Relaxed crystal structures

Al(OH)2Cl·2H2O (C2/c), relaxed in r2SCAN+rVV10:
{"group": "C2/c", "cell": {"a": 8.731, "b": 13.143, "c": 5.123, "beta": 124.44}, "sites": [["Al", "4e", 0, 0.0506, 0.25], ["O", "8f", 0.1399, 0.04, 0.6851], ["O", "8f", 0.1503, 0.1643, 0.2704], ["H", "8f", 0.0905, 0.2166, 0.1055], ["H", "8f", 0.2492, 0.0769, 0.8428], ["H", "8f", 0.268, 0.1502, 0.2959], ["Cl", "4e", 0, 0.6647, 0.25]]}

Zn3ScAlO6 (R3m), relaxed in r2SCAN+rVV10:
{"group": "R3m", "cell": {"a": 3.208, "c": 41.045}, "sites": [["Sc", "3a", 0, 0, 0], ["Al", "3a", 0, 0, 0.1348], ["Zn", "3a", 0, 0, 0.7393], ["Zn", "3a", 0, 0, 0.8636], ["Zn", "3a", 0, 0, 0.2606], ["O", "3a", 0, 0, 0.6919], ["O", "3a", 0, 0, 0.0889], ["O", "3a", 0, 0, 0.8015], ["O", "3a", 0, 0, 0.1808], ["O", "3a", 0, 0, 0.9114], ["O", "3a", 0, 0, 0.3082]]}

ScAlO3 (P63/mmc), relaxed in r2SCAN+rVV10:
{"group": "P6_3/mmc", "cell": {"a": 3.215, "c": 11.496}, "sites": [["Sc", "2a", 0, 0, 0], ["Al", "2c", "1/3", "2/3", 0.25], ["O", "2b", 0, 0, 0.25], ["O", "4f", "1/3", "2/3", 0.0881]]}

ScAlO3 (R3m), relaxed in r2SCAN+rVV10:
{"group": "R3m", "cell": {"a": 3.197, "c": 17.467}, "sites": [["Sc", "3a", 0, 0, 0], ["Al", "3a", 0, 0, 0.4968], ["O", "3a", 0, 0, 0.3883], ["O", "3a", 0, 0, 0.6034], ["O", "3a", 0, 0, 0.159]]}

Sc2GaAlO6 (P-6m2), relaxed in r2SCAN+rVV10:
{"group": "P-6m2", "cell": {"a": 3.249, "c": 11.607}, "sites": [["Sc", "2g", 0, 0, 0.245], ["Al", "1c", "1/3", "2/3", 0], ["Ga", "1f", "2/3", "1/3", 0.5], ["O", "1a", 0, 0, 0], ["O", "1b", 0, 0, 0.5], ["O", "2h", "1/3", "2/3", 0.1593], ["O", "2i", "2/3", "1/3", 0.3314]]}

In2GaAlO6 (P-6m2), relaxed in r2SCAN+rVV10:
{"group": "P-6m2", "cell": {"a": 3.28, "c": 11.929}, "sites": [["In", "2g", 0, 0, 0.246], ["Al", "1c", "1/3", "2/3", 0], ["Ga", "1f", "2/3", "1/3", 0.5], ["O", "1a", 0, 0, 0], ["O", "1b", 0, 0, 0.5], ["O", "2h", "1/3", "2/3", 0.1564], ["O", "2i", "2/3", "1/3", 0.3355]]}

MgInAlO4 (P2/m), relaxed in r2SCAN+rVV10:
{"group": "P2/m", "cell": {"a": 5.722, "b": 3.252, "c": 8.536, "beta": 103.47}, "sites": [["In", "1a", 0, 0, 0], ["In", "1e", 0.5, 0.5, 0], ["Al", "2m", 0.2067, 0, 0.6361], ["Mg", "2n", 0.7138, 0.5, 0.6436], ["O", "2m", 0.2876, 0, 0.86], ["O", "2n", 0.7866, 0.5, 0.8787], ["O", "2m", 0.1151, 0, 0.3932], ["O", "2n", 0.6472, 0.5, 0.3852]]}

MgInAlO4 (C2/m), relaxed in r2SCAN+rVV10:
{"group": "C2/m", "cell": {"a": 16.695, "b": 3.258, "c": 5.709, "beta": 95.91}, "sites": [["In", "4i", 0.2536, 0, 0.2517], ["Al", "4i", 0.068, 0, 0.8637], ["Mg", "4i", 0.5721, 0, 0.3571], ["O", "4i", 0.1805, 0, 0.9025], ["O", "4i", 0.689, 0, 0.3903], ["O", "4i", 0.0514, 0, 0.1707], ["O", "4i", 0.5596, 0, 0.7056]]}

MgInAlO4 (C2/m), relaxed in r2SCAN:
{"group": "C2/m", "cell": {"a": 16.734, "b": 3.265, "c": 5.722, "beta": 95.9}, "sites": [["In", "4i", 0.2535, 0, 0.2516], ["Al", "4i", 0.0679, 0, 0.8637], ["Mg", "4i", 0.5722, 0, 0.3569], ["O", "4i", 0.1804, 0, 0.9023], ["O", "4i", 0.6891, 0, 0.3904], ["O", "4i", 0.0514, 0, 0.1704], ["O", "4i", 0.5595, 0, 0.7059]]}

MgInAlO4 (Imma), relaxed in r2SCAN+rVV10:
{"group": "Imma", "cell": {"a": 5.953, "b": 5.937, "c": 8.516}, "sites": [["In", "4e", 0, 0.25, 0.1336], ["Al", "4b", 0, 0, 0.5], ["Mg", "4d", 0.25, 0.25, 0.75], ["O", "8h", 0, 0.98, 0.2793], ["O", "8i", 0.2845, 0.25, 0.9948]]}

MgInAlO4 (Imma), relaxed in r2SCAN+rVV10:
{"group": "Imma", "cell": {"a": 6.112, "b": 5.902, "c": 8.578}, "sites": [["Mg", "4e", 0, 0.25, 0.1289], ["Al", "4b", 0, 0, 0.5], ["In", "4d", 0.25, 0.25, 0.75], ["O", "8h", 0, 0.9977, 0.2773], ["O", "8i", 0.2831, 0.25, 0.0007]]}
